Relaxed structures: CdGa4P4S

Biaxial strain was applied to CdGa4P4S in the (10-10) plane. Positive strain is tensile. Indices refer to the conventional cell of the ordered crystal (R3m). The atoms and the rest of the lattice relaxed, so that the only stress is the imposed one.

CdGa4P4S (R3m), relaxed in HSE06 (VASP):
{"group": "R3m", "cell": {"a": 3.891, "c": 48.5}, "sites": [["Cd", "3a", 0, 0, 0], ["Ga", "3a", 0, 0, 0.2011], ["Ga", "3a", 0, 0, 0.4052], ["Ga", "3a", 0, 0, 0.5992], ["Ga", "3a", 0, 0, 0.803], ["P", "3a", 0, 0, 0.1521], ["P", "3a", 0, 0, 0.5502], ["P", "3a", 0, 0, 0.7539], ["P", "3a", 0, 0, 0.9483], ["S", "3a", 0, 0, 0.3578]]}

CdGa4P4S (R3m), relaxed in PBEsol (VASP):
{"group": "R3m", "cell": {"a": 3.872, "c": 48.225}, "sites": [["Cd", "3a", 0, 0, 0], ["Ga", "3a", 0, 0, 0.2012], ["Ga", "3a", 0, 0, 0.4051], ["Ga", "3a", 0, 0, 0.5994], ["Ga", "3a", 0, 0, 0.8029], ["P", "3a", 0, 0, 0.1521], ["P", "3a", 0, 0, 0.5503], ["P", "3a", 0, 0, 0.7539], ["P", "3a", 0, 0, 0.9485], ["S", "3a", 0, 0, 0.3575]]}

CdGa4P4S (R3m), -0.75% biaxial strain in the (10-10) plane, relaxed in HSE06 (VASP):
{"group": "Cm", "cell": {"a": 6.77, "b": 3.86, "c": 16.208, "beta": 98.23}, "sites": [["Cd", "2a", 0.4988, 0.5, 0.9998], ["Ga", "2a", 0.0945, 0.5, 0.7843], ["Ga", "2a", 0.1967, 0, 0.5909], ["Ga", "2a", 0.2983, 0.5, 0.3964], ["Ga", "2a", 0.4005, 0, 0.2021], ["P", "2a", 0.0522, 0, 0.1551], ["P", "2a", 0.2467, 0, 0.7384], ["P", "2a", 0.3485, 0.5, 0.544], ["P", "2a", 0.4502, 0, 0.3496], ["S", "2a", 0.1427, 0.5, 0.927]]}

CdGa4P4S (R3m), -0.75% biaxial strain in the (10-10) plane, relaxed in PBEsol (VASP):
{"group": "Cm", "cell": {"a": 6.741, "b": 3.843, "c": 16.121, "beta": 98.24}, "sites": [["Cd", "2a", 0.4987, 0.5, 0.9998], ["Ga", "2a", 0.0946, 0.5, 0.7846], ["Ga", "2a", 0.1966, 0, 0.591], ["Ga", "2a", 0.2984, 0.5, 0.3963], ["Ga", "2a", 0.4002, 0, 0.2017], ["P", "2a", 0.052, 0, 0.1546], ["P", "2a", 0.2468, 0, 0.7386], ["P", "2a", 0.3485, 0.5, 0.5439], ["P", "2a", 0.4503, 0, 0.3493], ["S", "2a", 0.143, 0.5, 0.9278]]}

CdGa4P4S (R3m), -0.75% biaxial strain in the (10-10) plane, relaxed in r2SCAN (VASP):
{"group": "Cm", "cell": {"a": 6.759, "b": 3.854, "c": 16.2, "beta": 98.24}, "sites": [["Cd", "2a", 0.4994, 0.5, 0.0003], ["Ga", "2a", 0.0953, 0.5, 0.784], ["Ga", "2a", 0.1967, 0, 0.5907], ["Ga", "2a", 0.2976, 0.5, 0.3967], ["Ga", "2a", 0.4, 0, 0.2024], ["P", "2a", 0.0518, 0, 0.1553], ["P", "2a", 0.2474, 0, 0.738], ["P", "2a", 0.3485, 0.5, 0.5438], ["P", "2a", 0.4495, 0, 0.3497], ["S", "2a", 0.143, 0.5, 0.9266]]}

CdGa4P4S (R3m), +0.75% biaxial strain in the (10-10) plane, relaxed in HSE06 (VASP):
{"group": "Cm", "cell": {"a": 6.708, "b": 3.919, "c": 16.428, "beta": 97.61}, "sites": [["Cd", "2a", 0.0013, 0, 0.0001], ["Ga", "2a", 0.095, 0.5, 0.7846], ["Ga", "2a", 0.1972, 0, 0.5912], ["Ga", "2a", 0.2992, 0.5, 0.3968], ["Ga", "2a", 0.4013, 0, 0.2025], ["P", "2a", 0.0514, 0, 0.1548], ["P", "2a", 0.2454, 0, 0.7381], ["P", "2a", 0.3473, 0.5, 0.5436], ["P", "2a", 0.4493, 0, 0.3493], ["S", "2a", 0.1419, 0.5, 0.9265]]}

CdGa4P4S (R3m), +0.75% biaxial strain in the (10-10) plane, relaxed in PBEsol (VASP):
{"group": "Cm", "cell": {"a": 6.675, "b": 3.901, "c": 16.339, "beta": 97.59}, "sites": [["Cd", "2a", 0.0013, 0, 0.0002], ["Ga", "2a", 0.0951, 0.5, 0.785], ["Ga", "2a", 0.1973, 0, 0.5913], ["Ga", "2a", 0.2993, 0.5, 0.3967], ["Ga", "2a", 0.4012, 0, 0.2021], ["P", "2a", 0.0512, 0, 0.1543], ["P", "2a", 0.2453, 0, 0.7382], ["P", "2a", 0.3472, 0.5, 0.5435], ["P", "2a", 0.4492, 0, 0.349], ["S", "2a", 0.1421, 0.5, 0.9273]]}

CdGa4P4S (R3m), +0.75% biaxial strain in the (10-10) plane, relaxed in r2SCAN (VASP):
{"group": "Cm", "cell": {"a": 6.695, "b": 3.912, "c": 16.418, "beta": 97.59}, "sites": [["Cd", "2a", 0.0012, 0, 0.0006], ["Ga", "2a", 0.0949, 0.5, 0.7843], ["Ga", "2a", 0.1972, 0, 0.5912], ["Ga", "2a", 0.2993, 0.5, 0.3969], ["Ga", "2a", 0.4016, 0, 0.2028], ["P", "2a", 0.0516, 0, 0.1551], ["P", "2a", 0.2452, 0, 0.7377], ["P", "2a", 0.3472, 0.5, 0.5435], ["P", "2a", 0.4494, 0, 0.3494], ["S", "2a", 0.1415, 0.5, 0.9261]]}

CdGa4P4S (R3m), +1.5% biaxial strain in the (10-10) plane, relaxed in HSE06 (VASP):
{"group": "Cm", "cell": {"a": 6.686, "b": 3.948, "c": 16.54, "beta": 97.34}, "sites": [["Cd", "2a", 0.0021, 0, 0.0001], ["Ga", "2a", 0.0952, 0.5, 0.7848], ["Ga", "2a", 0.1974, 0, 0.5913], ["Ga", "2a", 0.2996, 0.5, 0.397], ["Ga", "2a", 0.4018, 0, 0.2027], ["P", "2a", 0.0511, 0, 0.1547], ["P", "2a", 0.2448, 0, 0.738], ["P", "2a", 0.3468, 0.5, 0.5436], ["P", "2a", 0.449, 0, 0.3493], ["S", "2a", 0.1414, 0.5, 0.9263]]}

CdGa4P4S (R3m), +1.5% biaxial strain in the (10-10) plane, relaxed in PBEsol (VASP):
{"group": "Cm", "cell": {"a": 6.643, "b": 3.93, "c": 16.448, "beta": 97.27}, "sites": [["Cd", "2a", 0.0022, 0, 0.0003], ["Ga", "2a", 0.0953, 0.5, 0.7852], ["Ga", "2a", 0.1977, 0, 0.5915], ["Ga", "2a", 0.2998, 0.5, 0.3968], ["Ga", "2a", 0.4018, 0, 0.2023], ["P", "2a", 0.0509, 0, 0.1541], ["P", "2a", 0.2446, 0, 0.7381], ["P", "2a", 0.3467, 0.5, 0.5434], ["P", "2a", 0.4488, 0, 0.3488], ["S", "2a", 0.1415, 0.5, 0.9271]]}

CdGa4P4S (R3m), +1.5% biaxial strain in the (10-10) plane, relaxed in r2SCAN (VASP):
{"group": "Cm", "cell": {"a": 6.666, "b": 3.941, "c": 16.529, "beta": 97.28}, "sites": [["Cd", "2a", 0.0021, 0, 0.0007], ["Ga", "2a", 0.0948, 0.5, 0.7845], ["Ga", "2a", 0.1974, 0, 0.5913], ["Ga", "2a", 0.2998, 0.5, 0.397], ["Ga", "2a", 0.4023, 0, 0.203], ["P", "2a", 0.0515, 0, 0.155], ["P", "2a", 0.2444, 0, 0.7376], ["P", "2a", 0.3467, 0.5, 0.5433], ["P", "2a", 0.4491, 0, 0.3492], ["S", "2a", 0.141, 0.5, 0.9259]]}

CdGa4P4S (R3m), +1.5% biaxial strain in the (10-10) plane, other dimensions held, relaxed in HSE06 (VASP):
{"group": "Cm", "cell": {"a": 6.737, "b": 3.948, "c": 16.558, "beta": 97.79}, "sites": [["Cd", "2a", 0.498, 0.5, 0.0001], ["Ga", "2a", 0.099, 0.5, 0.7975], ["Ga", "2a", 0.2008, 0, 0.6031], ["Ga", "2a", 0.3026, 0.5, 0.4087], ["Ga", "2a", 0.4043, 0, 0.2152], ["P", "2a", 0.0512, 0.5, 0.6507], ["P", "2a", 0.1529, 0, 0.4563], ["P", "2a", 0.2544, 0.5, 0.2619], ["P", "2a", 0.4494, 0.5, 0.8453], ["S", "2a", 0.3581, 0, 0.0736]]}

CdGa4P4S (R3m), +1.5% biaxial strain in the (10-10) plane, other dimensions held, relaxed in PBEsol (VASP):
{"group": "Cm", "cell": {"a": 6.707, "b": 3.93, "c": 16.469, "beta": 97.8}, "sites": [["Cd", "2a", 0.4981, 0.5, 0], ["Ga", "2a", 0.0992, 0.5, 0.7979], ["Ga", "2a", 0.2008, 0, 0.6033], ["Ga", "2a", 0.3024, 0.5, 0.4086], ["Ga", "2a", 0.4041, 0, 0.2148], ["P", "2a", 0.0513, 0.5, 0.6511], ["P", "2a", 0.153, 0, 0.4565], ["P", "2a", 0.2544, 0.5, 0.2617], ["P", "2a", 0.4497, 0.5, 0.8458], ["S", "2a", 0.3579, 0, 0.0727]]}

CdGa4P4S (R3m), +1.5% biaxial strain in the (10-10) plane, other dimensions held, relaxed in r2SCAN (VASP):
{"group": "Cm", "cell": {"a": 6.726, "b": 3.941, "c": 16.548, "beta": 97.79}, "sites": [["Cd", "2a", 0.4982, 0.5, 0.9995], ["Ga", "2a", 0.0989, 0.5, 0.7972], ["Ga", "2a", 0.2005, 0, 0.6031], ["Ga", "2a", 0.3025, 0.5, 0.4087], ["Ga", "2a", 0.4045, 0, 0.2155], ["P", "2a", 0.0509, 0.5, 0.6507], ["P", "2a", 0.1529, 0, 0.4565], ["P", "2a", 0.2545, 0.5, 0.2622], ["P", "2a", 0.4493, 0.5, 0.845], ["S", "2a", 0.3586, 0, 0.0739]]}
